Relaxed structures from a DFT study of SiMe3F adsorbed on bare Si(100), with buckled dimers (p(2×2))

They can include metastable forms and reference structures, such as a clean host or a free molecule. Learned potentials proposed many of the starting structures, and made any amorphous part.

A slab (C3FH25Si57), relaxed in r2SCAN+rVV10 with the first 32 atoms held:
86
Lattice="10.8715 0 0 0 10.8715 0 0 0 30" pbc="T T F"
H 0.814 0.797 5.007
H 6.227 0.815 5
H 1.92 1.904 5.007
H 7.338 1.927 5
H 3.515 3.532 5.007
H 8.969 3.509 5
H 4.622 4.638 5.007
H 10.08 4.62 5
H 6.25 6.233 5.007
H 0.791 6.251 5
H 7.356 7.339 5.007
H 1.903 7.362 5
H 3.533 8.945 5
H 8.951 8.968 5.007
H 4.644 10.056 5
H 10.057 10.074 5.007
Si 0 0 5.929
Si 5.436 0 5.929
Si 2.718 2.718 5.929
Si 8.154 2.718 5.929
Si 0 5.436 5.929
Si 5.436 5.436 5.929
Si 2.718 8.154 5.929
Si 8.154 8.154 5.929
Si 4.077 1.359 7.287
Si 9.513 1.359 7.287
Si 1.359 4.077 7.287
Si 6.795 4.077 7.287
Si 4.077 6.795 7.287
Si 9.513 6.795 7.287
Si 1.359 9.513 7.287
Si 6.795 9.513 7.287
Si 8.145 0.012 8.644
Si 5.482 2.673 8.645
Si 10.825 2.763 8.641
Si 2.708 5.446 8.644
Si 8.162 5.427 8.644
Si 0.046 8.109 8.645
Si 5.388 8.201 8.64
Si 2.729 10.86 8.644
Si 1.336 1.379 9.899
Si 4.102 4.06 9.903
Si 6.769 6.82 9.898
Si 9.534 9.494 9.904
Si 6.818 1.336 10.101
Si 9.491 4.096 10.097
Si 1.383 6.774 10.101
Si 4.056 9.533 10.1
Si 0.005 0 11.232
Si 2.719 2.716 11.219
Si 5.439 5.436 11.227
Si 8.155 8.155 11.218
Si 8.154 2.718 11.509
Si 10.867 5.438 11.501
Si 2.728 8.147 11.511
Si 5.445 10.859 11.507
Si 4.076 1.496 12.746
Si 1.363 3.933 12.746
Si 6.649 4.099 12.74
Si 9.481 6.939 12.727
Si 9.664 1.359 12.764
Si 4.253 6.81 12.773
Si 6.794 9.345 12.768
Si 1.208 9.496 12.766
Si 2.023 0.682 13.492
Si 3.422 4.753 13.467
Si 8.852 10.163 13.482
Si 7.526 6.061 13.681
Si 0.463 2.271 14.201
Si 4.981 3.172 14.175
Si 10.41 8.578 14.196
Si 5.891 7.71 14.265
F 8.245 5.455 15.4
H 7.357 2.609 16.033
H 9.123 2.685 16.23
C 8.165 2.96 16.68
Si 8.048 4.777 16.949
H 5.605 4.972 16.868
H 10.423 5.204 17.396
C 6.394 5.363 17.514
H 6.33 6.453 17.513
H 8.078 2.433 17.634
C 9.48 5.507 17.856
H 9.436 6.598 17.855
H 6.2 5.007 18.529
H 9.491 5.169 18.895

A slab (C3FH25Si57), relaxed in r2SCAN+rVV10 with the first 32 atoms held:
86
Lattice="10.8715 0 0 0 10.8715 0 0 0 30" pbc="T T F"
H 0.814 0.797 5.007
H 6.227 0.815 5
H 1.92 1.904 5.007
H 7.338 1.927 5
H 3.515 3.532 5.007
H 8.969 3.509 5
H 4.622 4.638 5.007
H 10.08 4.62 5
H 6.25 6.233 5.007
H 0.791 6.251 5
H 7.356 7.339 5.007
H 1.903 7.362 5
H 3.533 8.945 5
H 8.951 8.968 5.007
H 4.644 10.056 5
H 10.057 10.074 5.007
Si 0 0 5.929
Si 5.436 0 5.929
Si 2.718 2.718 5.929
Si 8.154 2.718 5.929
Si 0 5.436 5.929
Si 5.436 5.436 5.929
Si 2.718 8.154 5.929
Si 8.154 8.154 5.929
Si 4.077 1.359 7.287
Si 9.513 1.359 7.287
Si 1.359 4.077 7.287
Si 6.795 4.077 7.287
Si 4.077 6.795 7.287
Si 9.513 6.795 7.287
Si 1.359 9.513 7.287
Si 6.795 9.513 7.287
Si 8.143 0.011 8.644
Si 5.484 2.671 8.64
Si 10.826 2.763 8.645
Si 2.71 5.445 8.644
Si 8.165 5.426 8.644
Si 0.047 8.109 8.641
Si 5.39 8.199 8.645
Si 2.727 10.86 8.644
Si 1.339 1.378 9.904
Si 4.103 4.052 9.898
Si 6.771 6.812 9.904
Si 9.536 9.493 9.899
Si 6.817 1.339 10.1
Si 9.489 4.098 10.101
Si 1.381 6.776 10.097
Si 4.054 9.536 10.101
Si 10.867 0.001 11.232
Si 2.718 2.717 11.217
Si 5.434 5.436 11.228
Si 8.154 8.156 11.219
Si 5.427 0.012 11.507
Si 8.145 2.724 11.511
Si 0.005 5.434 11.501
Si 2.718 8.154 11.509
Si 1.391 3.933 12.726
Si 4.224 6.774 12.74
Si 9.508 6.938 12.746
Si 6.796 9.375 12.746
Si 9.665 1.376 12.766
Si 4.077 1.527 12.766
Si 6.619 4.06 12.774
Si 1.208 9.512 12.764
Si 2.02 0.707 13.482
Si 7.449 6.116 13.468
Si 8.849 10.19 13.492
Si 3.347 4.812 13.681
Si 0.464 2.294 14.196
Si 5.893 7.7 14.175
Si 10.408 8.6 14.202
Si 4.979 3.16 14.265
F 2.629 5.419 15.4
H 3.543 8.264 16.032
H 1.772 8.202 16.199
C 2.721 7.924 16.667
H 5.257 5.882 16.879
Si 2.817 6.106 16.947
H 0.434 5.715 17.374
H 4.512 4.416 17.534
C 4.461 5.506 17.526
H 2.794 8.455 17.62
H 1.396 4.306 17.839
C 1.368 5.397 17.843
H 4.656 5.868 18.539
H 1.352 5.734 18.882

A slab (C3FH25Si57), relaxed in r2SCAN+rVV10 with the first 32 atoms held:
86
Lattice="10.8715 0 0 0 10.8715 0 0 0 30" pbc="T T F"
H 0.814 0.797 5.007
H 6.227 0.815 5
H 1.92 1.904 5.007
H 7.338 1.927 5
H 3.515 3.532 5.007
H 8.969 3.509 5
H 4.622 4.638 5.007
H 10.08 4.62 5
H 6.25 6.233 5.007
H 0.791 6.251 5
H 7.356 7.339 5.007
H 1.903 7.362 5
H 3.533 8.945 5
H 8.951 8.968 5.007
H 4.644 10.056 5
H 10.057 10.074 5.007
Si 0 0 5.929
Si 5.436 0 5.929
Si 2.718 2.718 5.929
Si 8.154 2.718 5.929
Si 0 5.436 5.929
Si 5.436 5.436 5.929
Si 2.718 8.154 5.929
Si 8.154 8.154 5.929
Si 4.077 1.359 7.287
Si 9.513 1.359 7.287
Si 1.359 4.077 7.287
Si 6.795 4.077 7.287
Si 4.077 6.795 7.287
Si 9.513 6.795 7.287
Si 1.359 9.513 7.287
Si 6.795 9.513 7.287
Si 8.143 0.011 8.644
Si 5.484 2.671 8.64
Si 10.826 2.763 8.645
Si 2.709 5.446 8.644
Si 8.165 5.427 8.644
Si 0.046 8.109 8.642
Si 5.39 8.2 8.645
Si 2.727 10.86 8.643
Si 1.339 1.378 9.902
Si 4.102 4.052 9.897
Si 6.772 6.813 9.903
Si 9.534 9.491 9.9
Si 6.816 1.338 10.101
Si 9.488 4.098 10.1
Si 1.38 6.776 10.097
Si 4.055 9.537 10.101
Si 10.867 0.001 11.23
Si 2.717 2.716 11.216
Si 5.434 5.436 11.224
Si 8.152 8.156 11.225
Si 5.428 0.011 11.51
Si 8.144 2.724 11.511
Si 0.002 5.434 11.5
Si 2.718 8.155 11.506
Si 1.387 3.93 12.723
Si 4.223 6.773 12.734
Si 9.662 1.372 12.764
Si 4.081 1.531 12.768
Si 6.62 4.064 12.771
Si 9.51 6.939 12.751
Si 6.79 9.371 12.756
Si 1.21 9.515 12.761
Si 2.022 0.712 13.477
Si 7.45 6.12 13.471
Si 8.846 10.186 13.495
Si 3.341 4.813 13.672
Si 0.461 2.291 14.194
Si 5.884 7.694 14.185
Si 10.413 8.601 14.203
Si 4.978 3.17 14.265
F 2.621 5.436 15.376
H 3.664 8.186 16.207
H 1.885 8.261 16.165
C 2.748 7.896 16.729
Si 2.666 6.071 16.954
H 0.227 5.879 17.088
H 5.075 5.663 17.173
H 4.152 4.231 17.643
H 1.003 4.371 17.592
C 1.068 5.46 17.645
C 4.179 5.321 17.695
H 2.745 8.394 17.703
H 4.27 5.611 18.745
H 0.957 5.758 18.691

A slab (C3FH25Si57), relaxed in r2SCAN+rVV10 with the first 32 atoms held:
86
Lattice="10.8715 0 0 0 10.8715 0 0 0 30" pbc="T T F"
H 0.814 0.797 5.007
H 6.227 0.815 5
H 1.92 1.904 5.007
H 7.338 1.927 5
H 3.515 3.532 5.007
H 8.969 3.509 5
H 4.622 4.638 5.007
H 10.08 4.62 5
H 6.25 6.233 5.007
H 0.791 6.251 5
H 7.356 7.339 5.007
H 1.903 7.362 5
H 3.533 8.945 5
H 8.951 8.968 5.007
H 4.644 10.056 5
H 10.057 10.074 5.007
Si 0 0 5.929
Si 5.436 0 5.929
Si 2.718 2.718 5.929
Si 8.154 2.718 5.929
Si 0 5.436 5.929
Si 5.436 5.436 5.929
Si 2.718 8.154 5.929
Si 8.154 8.154 5.929
Si 4.077 1.359 7.287
Si 9.513 1.359 7.287
Si 1.359 4.077 7.287
Si 6.795 4.077 7.287
Si 4.077 6.795 7.287
Si 9.513 6.795 7.287
Si 1.359 9.513 7.287
Si 6.795 9.513 7.287
Si 8.143 0.011 8.644
Si 5.483 2.67 8.64
Si 10.827 2.764 8.645
Si 2.709 5.444 8.644
Si 8.166 5.427 8.644
Si 0.045 8.107 8.641
Si 5.392 8.2 8.645
Si 2.728 10.861 8.644
Si 1.343 1.383 9.904
Si 4.102 4.051 9.898
Si 6.776 6.816 9.904
Si 9.533 9.489 9.899
Si 6.815 1.337 10.1
Si 9.49 4.1 10.101
Si 1.378 6.773 10.097
Si 4.056 9.537 10.101
Si 10.87 0 11.219
Si 2.718 2.72 11.229
Si 5.437 5.436 11.217
Si 8.153 8.158 11.232
Si 5.43 0.009 11.512
Si 8.142 2.727 11.506
Si 0 5.436 11.51
Si 2.72 8.15 11.501
Si 9.65 1.358 12.746
Si 1.38 3.93 12.741
Si 4.221 6.763 12.727
Si 1.216 9.518 12.746
Si 4.094 1.535 12.774
Si 6.628 4.077 12.766
Si 9.514 6.947 12.765
Si 6.778 9.361 12.766
Si 2.038 0.706 13.469
Si 7.447 6.135 13.482
Si 8.835 10.176 13.491
Si 3.342 4.807 13.681
Si 0.453 2.262 14.176
Si 5.86 7.69 14.197
Si 10.426 8.619 14.201
Si 4.995 3.175 14.265
F 2.738 5.525 15.401
H 10.759 4.637 16.029
H 10.839 6.405 16.219
C 0.238 5.448 16.674
H 2.248 2.886 16.859
Si 2.054 5.329 16.949
H 2.477 7.703 17.399
H 3.726 3.607 17.513
C 2.637 3.673 17.511
H 10.579 5.367 17.627
H 3.874 6.717 17.853
C 2.783 6.76 17.858
H 2.277 3.474 18.524
H 2.448 6.769 18.897

A slab (C3FH25Si57), relaxed in r2SCAN+rVV10 with the first 32 atoms held:
86
Lattice="10.8715 0 0 0 10.8715 0 0 0 30" pbc="T T F"
H 0.814 0.797 5.007
H 6.227 0.815 5
H 1.92 1.904 5.007
H 7.338 1.927 5
H 3.515 3.532 5.007
H 8.969 3.509 5
H 4.622 4.638 5.007
H 10.08 4.62 5
H 6.25 6.233 5.007
H 0.791 6.251 5
H 7.356 7.339 5.007
H 1.903 7.362 5
H 3.533 8.945 5
H 8.951 8.968 5.007
H 4.644 10.056 5
H 10.057 10.074 5.007
Si 0 0 5.929
Si 5.436 0 5.929
Si 2.718 2.718 5.929
Si 8.154 2.718 5.929
Si 0 5.436 5.929
Si 5.436 5.436 5.929
Si 2.718 8.154 5.929
Si 8.154 8.154 5.929
Si 4.077 1.359 7.287
Si 9.513 1.359 7.287
Si 1.359 4.077 7.287
Si 6.795 4.077 7.287
Si 4.077 6.795 7.287
Si 9.513 6.795 7.287
Si 1.359 9.513 7.287
Si 6.795 9.513 7.287
Si 8.144 0.01 8.646
Si 5.475 2.675 8.643
Si 10.829 2.761 8.639
Si 2.709 5.445 8.646
Si 8.162 5.428 8.645
Si 0.043 8.115 8.643
Si 5.389 8.201 8.642
Si 2.735 10.855 8.643
Si 1.343 1.376 9.89
Si 4.091 4.052 9.913
Si 6.77 6.82 9.903
Si 9.538 9.499 9.912
Si 6.805 1.333 10.093
Si 9.494 4.096 10.092
Si 1.385 6.784 10.093
Si 4.061 9.529 10.107
Si 2.733 2.684 11.224
Si 5.435 5.436 11.232
Si 8.154 8.155 11.232
Si 0.034 10.857 11.222
Si 5.436 0.002 11.517
Si 8.141 2.721 11.487
Si 10.869 5.448 11.488
Si 2.716 8.153 11.517
Si 9.618 1.316 12.709
Si 1.4 3.971 12.713
Si 4.038 1.478 12.762
Si 6.647 4.076 12.757
Si 4.234 6.799 12.772
Si 9.514 6.943 12.757
Si 6.79 9.356 12.773
Si 1.239 9.551 12.761
Si 3.465 4.724 13.494
Si 7.461 6.129 13.498
Si 8.865 10.123 13.493
Si 2.23 0.487 13.914
Si 0.525 2.191 13.984
Si 5.004 3.131 14.195
Si 5.888 7.701 14.229
Si 10.46 8.585 14.195
F 2.61 0.104 15.439
H 8.606 3.848 15.502
H 9.905 5.056 15.526
C 9.496 4.184 16.043
Si 10.766 2.808 16.164
H 9.128 0.962 16.477
H 1.866 4.269 16.576
H 10.739 0.471 17.015
C 10.029 1.301 16.994
H 9.179 4.505 17.039
H 2.191 2.61 17.089
C 1.429 3.392 17.06
H 9.749 1.534 18.026
H 1.187 3.669 18.09
